Relaxed structures: F-43m CdSe(110) on Fd-3m Bi2Sn2O7(110)

3 cells of CdSe(110) on 1 of Bi2Sn2O7(110), with [1-1-2] along [1-10]; the film is strained by +0.2% and +0.2% in the plane and −0.2% along its normal. The learned potential PET-MAD placed the film on the substrate, for up to three pairs of terminations. DFT then relaxed up to 6 Å on each side of the interface, with the rest of the substrate held and the rest of the film rigid, and the same atoms of each slab alone.

The interface (20 Bi, 33 Cd, 70 O, 33 Se and 20 Sn atoms), relaxed in r2SCAN+rVV10:
176
Lattice="7.5026 0 0 0 10.6103 0 0 0 56" pbc="T T F"
O 1.162 7.92 6.615
O 5.667 8.4 6.685
Bi 3.982 9.717 7.002
Sn 7.355 9.354 7.168
O 1.327 0.117 7.365
O 5.915 0.245 7.429
Bi 1.624 6.994 8.439
O 3.705 0.93 8.56
O 3.426 8.52 8.674
O 4.085 4.672 8.891
Sn 1.729 1.243 8.969
O 7.471 2.264 8.989
O 7.377 5.555 9.035
O 0.13 8.498 9.001
Sn 5.66 1.369 9.08
Bi 5.396 6.329 9.114
O 2.171 2.694 10.366
O 1.603 10.588 10.538
O 5.955 10.568 10.475
O 5.252 2.572 10.613
Bi 0.252 4.082 10.704
Sn 3.759 3.959 10.774
Bi 3.635 9.12 10.906
Sn 7.491 9.263 10.885
O 2.199 5.226 11.219
O 5.225 5.378 11.154
O 1.601 8.015 11.227
O 5.96 7.955 11.194
O 3.751 0 12.713
Bi 1.876 1.326 12.713
Bi 5.627 1.326 12.713
O 0 2.653 12.713
O 3.751 3.116 12.713
O 0 5.769 12.713
Sn 1.876 6.631 12.713
Sn 5.627 6.631 12.713
O 3.751 7.494 12.713
O 0 10.147 12.713
O 2.203 5.305 14.261
O 5.299 5.305 14.261
O 1.548 7.958 14.261
O 5.955 7.958 14.261
Bi 0 3.979 14.589
Sn 3.751 3.979 14.589
Sn 0 9.284 14.589
Bi 3.751 9.284 14.589
O 1.548 0 14.917
O 5.955 0 14.917
O 2.203 2.653 14.917
O 5.299 2.653 14.917
O 3.751 0.463 16.465
Sn 1.876 1.326 16.465
Sn 5.627 1.326 16.465
O 0 2.189 16.465
O 3.751 4.842 16.465
O 0 5.305 16.465
Bi 1.876 6.631 16.465
Bi 5.627 6.631 16.465
O 3.751 7.958 16.465
O 0 8.421 16.465
O 1.548 0 18.013
O 5.955 0 18.013
O 2.203 2.653 18.013
O 5.299 2.653 18.013
Bi 0 3.979 18.34
Sn 3.751 3.979 18.34
Sn 0 9.284 18.34
Bi 3.751 9.284 18.34
O 2.203 5.305 18.668
O 5.299 5.305 18.668
O 1.548 7.958 18.668
O 5.955 7.958 18.668
Bi 5.822 1.16 20.14
O 7.492 5.761 20.167
Sn 1.837 6.622 20.194
Sn 5.64 6.603 20.208
O 3.746 7.46 20.231
O 7.376 10.145 20.209
Bi 2.061 1.576 20.281
O 0.145 2.659 20.273
O 3.681 3.21 20.274
O 3.961 10.488 20.283
O 5.333 5.252 21.731
O 1.458 7.958 21.686
O 5.902 8.042 21.652
O 2.272 5.393 21.761
Bi 3.92 9.068 21.994
Sn 7.497 9.281 22.077
Sn 3.756 4.045 22.23
Bi 7.25 4.077 22.316
O 5.92 0.048 22.412
O 2.312 2.591 22.371
O 1.546 10.567 22.426
O 5.343 2.841 22.762
Sn 1.867 1.323 23.833
Bi 2.102 6.443 23.797
Sn 5.751 1.277 24.002
O 0.058 2.209 23.961
O 0.164 5.56 23.974
O 7.231 8.569 23.968
O 3.413 4.779 24.085
O 4.251 8.515 24.306
O 3.802 0.921 24.402
Bi 5.885 6.909 24.603
O 1.593 0.195 25.443
O 6.115 0.131 25.649
O 1.833 8.217 25.807
Sn 0.153 9.383 25.807
Bi 3.478 9.622 25.918
O 6.645 7.686 26.413
Se 6.22 3.315 27.312
Se 3.572 6.488 27.501
Cd 1.02 7.087 27.751
Cd 6.077 0.847 27.899
Cd 3.912 4.042 28.141
Se 0.55 9.808 28.397
Cd 4.752 7.448 29.633
Cd 7.175 3.833 29.741
Se 4.65 10.13 29.713
Se 2.228 3.05 29.831
Se 7.184 6.444 29.907
Cd 2.241 0.44 29.964
Cd 5.923 0.315 31.913
Se 5.965 2.971 31.931
Se 3.524 6.612 31.889
Cd 3.499 3.971 32.005
Cd 1.013 7.427 31.964
Se 0.92 10.073 32.034
Cd 2.223 0.366 34.104
Se 2.217 3.016 34.103
Cd 7.224 3.903 34.104
Se 7.218 6.552 34.103
Cd 4.724 7.439 34.104
Se 4.717 10.089 34.103
Cd 5.974 0.366 36.261
Se 5.968 3.016 36.259
Cd 3.473 3.903 36.261
Se 3.467 6.552 36.259
Cd 0.972 7.439 36.261
Se 0.966 10.089 36.259
Cd 2.223 0.366 38.417
Se 2.217 3.016 38.416
Cd 7.224 3.903 38.417
Se 7.218 6.552 38.416
Cd 4.724 7.439 38.417
Se 4.717 10.089 38.416
Cd 5.974 0.366 40.574
Se 5.968 3.016 40.572
Cd 3.473 3.903 40.574
Se 3.467 6.552 40.572
Cd 0.972 7.439 40.574
Se 0.966 10.089 40.572
Cd 2.223 0.366 42.73
Se 2.217 3.016 42.729
Cd 7.224 3.903 42.73
Se 7.218 6.552 42.729
Cd 4.724 7.439 42.73
Se 4.717 10.089 42.729
Cd 6.009 0.388 44.83
Cd 3.508 3.925 44.83
Cd 1.007 7.462 44.83
Se 6.006 3.04 44.915
Se 3.505 6.577 44.915
Se 1.004 10.114 44.915
Se 2.231 3.027 46.983
Se 7.232 6.564 46.983
Se 4.731 10.1 46.983
Cd 2.237 0.377 47.146
Cd 7.238 3.914 47.146
Cd 4.738 7.45 47.146
Cd 6.369 0.647 48.636
Cd 3.868 4.184 48.636
Cd 1.367 7.72 48.636
Se 6.107 3.115 49.365
Se 3.606 6.652 49.365
Se 1.105 10.188 49.365

The strained slab of F-43m CdSe(110) alone (33 Cd and 33 Se atoms), relaxed in r2SCAN+rVV10:
66
Lattice="7.5026 0 0 0 10.6103 0 0 0 35.84" pbc="T T F"
Se 6.116 3.123 6.972
Se 3.615 6.66 6.972
Se 1.114 10.196 6.972
Cd 6.38 0.655 7.696
Cd 3.879 4.192 7.696
Cd 1.378 7.729 7.696
Cd 2.249 0.398 9.188
Cd 7.25 3.934 9.188
Cd 4.75 7.471 9.188
Se 2.245 3.048 9.353
Se 7.247 6.585 9.353
Se 4.746 10.121 9.353
Se 6.015 3.066 11.418
Se 3.514 6.603 11.418
Se 1.013 10.139 11.418
Cd 6.018 0.413 11.505
Cd 3.517 3.95 11.505
Cd 1.016 7.487 11.505
Cd 2.227 0.393 13.607
Se 2.221 3.043 13.605
Cd 7.229 3.93 13.607
Se 7.223 6.58 13.605
Cd 4.728 7.467 13.607
Se 4.722 10.117 13.605
Cd 5.979 0.393 15.763
Se 5.972 3.043 15.762
Cd 3.478 3.93 15.763
Se 3.471 6.58 15.762
Cd 0.977 7.467 15.763
Se 0.971 10.117 15.762
Cd 2.227 0.393 17.92
Se 2.221 3.043 17.918
Cd 7.229 3.93 17.92
Se 7.223 6.58 17.918
Cd 4.728 7.467 17.92
Se 4.722 10.117 17.918
Cd 5.979 0.393 20.076
Se 5.972 3.043 20.075
Cd 3.478 3.93 20.076
Se 3.471 6.58 20.075
Cd 0.977 7.467 20.076
Se 0.971 10.117 20.075
Cd 2.227 0.393 22.232
Se 2.221 3.043 22.231
Cd 7.229 3.93 22.232
Se 7.223 6.58 22.231
Cd 4.728 7.467 22.232
Se 4.722 10.117 22.231
Cd 6.013 0.415 24.333
Cd 3.512 3.952 24.333
Cd 1.012 7.489 24.333
Se 6.01 3.067 24.417
Se 3.509 6.604 24.417
Se 1.008 10.141 24.417
Se 2.235 3.054 26.485
Se 7.237 6.591 26.485
Se 4.736 10.128 26.485
Cd 2.241 0.404 26.648
Cd 7.243 3.941 26.648
Cd 4.742 7.478 26.648
Cd 6.373 0.674 28.139
Cd 3.872 4.211 28.139
Cd 1.371 7.748 28.139
Se 6.112 3.142 28.868
Se 3.611 6.679 28.868
Se 1.11 10.216 28.868
